Relaxed point defects in Ba3BO3Sb2K (P-6m2)

Each is one defect in a periodic cell, named by the atoms that it adds and removes. Nearby atoms may have rearranged, and its site needn't be the most stable one. Unless it was free, the lattice is the bulk crystal's, which may come from another functional.

One interstitial H atom (B5Ba15HK5O15Sb10, charge +1), loosely relaxed in r2SCAN:
51
Lattice="-8.5114 4.9141 0 -2.8371 -4.9141 -9.7638 -8.5114 -4.9141 9.7638" pbc="T T T"
Ba -5.679 -3.279 -7.724
Sb -8.526 -4.937 -6.332
Sb -11.35 -0.004 -6.327
K -14.173 -1.573 -4.85
K -8.52 -1.647 -4.9
Sb -11.327 0.009 -3.465
Sb -5.672 -0.005 -3.451
Sb -8.493 -4.899 -3.429
Ba -5.682 -3.255 -2.063
Ba -8.497 1.639 -2.053
Ba -17.019 -3.288 -2.028
Ba -11.31 -3.263 -2.039
Ba -11.361 0.008 -0.098
O -12.567 -7.245 -0.021
O -10.146 -7.245 -0.014
B -11.357 -6.55 -0.013
B -17.022 -6.546 -0.003
O -17.02 -5.15 -0.012
O -11.359 -5.151 -0.004
Ba -14.201 -4.921 0.036
Ba -8.514 -4.926 -0.022
O -15.388 -2.341 -0.017
O -12.969 -2.337 -0.006
O -9.731 -2.327 0.007
O -7.312 -2.329 0.01
O -4.049 -2.344 -0.007
B -14.179 -1.641 -0.01
B -8.523 -1.629 0.01
B -2.84 -1.643 -0.003
O -14.179 -0.243 -0.004
O -8.526 -0.234 0.018
O -2.844 -0.247 -0.007
Ba -5.68 0.009 -0.021
O -10.144 2.57 0.006
O -6.885 2.586 0.015
Ba -17.017 -3.264 2.042
Ba -11.345 -3.321 2.004
Ba -5.712 -3.245 1.959
Ba -8.47 1.665 2.01
H -9.972 -0.793 2.957
Sb -14.174 -4.91 3.437
Sb -8.489 -4.885 3.454
Sb -11.432 0.058 3.482
K -11.353 -6.548 4.865
K -14.242 -1.695 4.91
K -8.436 -1.697 4.972
Sb -8.501 -4.923 6.317
Sb -11.329 -0.007 6.275
Ba -11.343 -3.311 7.726
Ba -8.523 -4.902 9.751
O -12.978 -2.334 9.752

One interstitial H atom (B5Ba15HK5O15Sb10, charge -1), loosely relaxed in r2SCAN:
51
Lattice="-8.5114 4.9141 0 -2.8371 -4.9141 -9.7638 -8.5114 -4.9141 9.7638" pbc="T T T"
O -7.307 -2.311 -9.731
Ba -5.662 -3.153 -7.706
Sb -11.308 0.081 -6.325
Sb -8.505 -4.855 -6.241
K -14.181 -1.592 -4.888
K -2.9 -1.579 -4.849
K -8.455 -1.546 -4.832
Sb -11.349 0.043 -3.459
Sb -8.484 -4.896 -3.387
Sb -5.689 -0.098 -3.155
Ba -17.046 -3.235 -2.084
Ba -11.327 -3.233 -2.091
Ba -5.674 -3.241 -1.958
Ba -8.469 1.619 -1.983
Ba -14.194 -4.949 -0.26
O -15.412 -2.28 -0.158
O -12.987 -2.277 -0.177
O -17.026 -5.135 -0.057
O -11.365 -5.147 -0.064
B -14.2 -1.595 -0.092
Ba -11.353 -9.801 0.015
O -12.565 -7.243 -0.01
O -10.148 -7.236 -0.032
B -17.028 -6.53 0.012
B -11.357 -6.542 -0.036
Ba -8.545 -4.876 0.028
O -9.752 -2.315 -0.025
Ba -11.351 0.034 -0.024
O -10.128 2.604 0.045
O -7.341 -2.33 0.123
O -4.03 -2.32 0.119
B -8.541 -1.622 0.061
B -2.827 -1.615 0.09
O -14.201 -0.206 0.06
O -8.542 -0.227 0.091
O -2.824 -0.218 0.108
O -6.89 2.61 0.061
Ba -5.681 -0.001 0.184
H -14.187 -3.789 1.836
Ba -16.888 -3.261 1.965
Ba -11.501 -3.27 1.956
Ba -5.7 -3.274 2.095
Ba -8.513 1.676 2.072
Sb -11.363 0.013 3.376
Sb -8.58 -4.89 3.453
Sb -14.198 -4.711 3.529
K -8.533 -1.641 4.853
K -14.219 -1.665 4.999
Sb -11.346 -0.03 6.216
Sb -8.532 -4.921 6.323
Ba -11.411 -3.36 7.743

One interstitial H atom (B5Ba15HK5O15Sb10, atomic moments summing to 0.4 μB), loosely relaxed in r2SCAN:
51
Lattice="-8.5114 4.9141 0 -2.8371 -4.9141 -9.7638 -8.5114 -4.9141 9.7638" pbc="T T T"
O -7.313 -2.339 -9.731
B -8.518 -1.636 -9.742
Ba -5.682 -3.287 -7.709
Sb -11.357 -0.009 -6.379
Sb -8.539 -4.952 -6.316
K -8.516 -1.648 -4.899
K -14.17 -1.64 -4.839
Sb -11.34 -0.002 -3.485
Sb -8.508 -4.921 -3.443
Sb -5.665 0 -3.413
Ba -5.683 -3.258 -2.075
Ba -8.496 1.645 -2.062
Ba -16.992 -3.295 -2.011
Ba -11.367 -3.296 -2.039
Ba -11.349 0.003 -0.16
O -12.555 -7.248 0.023
O -10.137 -7.244 0.009
B -11.348 -6.55 0.02
O -17.03 -5.156 0.025
O -11.346 -5.153 0.029
Ba -8.513 -4.924 -0.015
O -15.395 -2.331 0.016
O -12.976 -2.329 -0.005
O -9.719 -2.338 -0.013
O -7.301 -2.339 0.004
O -4.045 -2.333 -0.037
B -14.186 -1.635 -0.009
B -8.512 -1.639 -0.008
B -2.836 -1.633 -0.023
O -14.188 -0.238 -0.037
O -8.511 -0.244 -0.014
O -2.839 -0.238 0.005
Ba -5.668 0.01 -0.004
O -10.139 2.583 -0.034
O -6.892 2.579 0.009
Ba -14.193 -4.918 0.084
Ba -5.681 -3.27 1.948
Ba -11.348 -3.28 2.002
Ba -8.512 1.655 1.984
Ba -17.03 -3.263 2.053
H -9.964 -0.795 2.835
Sb -8.482 -4.879 3.426
Sb -11.422 0.046 3.352
Sb -14.184 -4.904 3.468
K -11.342 -6.539 4.869
K -14.172 -1.655 4.926
K -8.484 -1.659 4.975
Sb -8.508 -4.917 6.329
Sb -11.353 -0.008 6.415
Ba -11.35 -3.259 7.752
Ba -8.514 -4.899 9.744
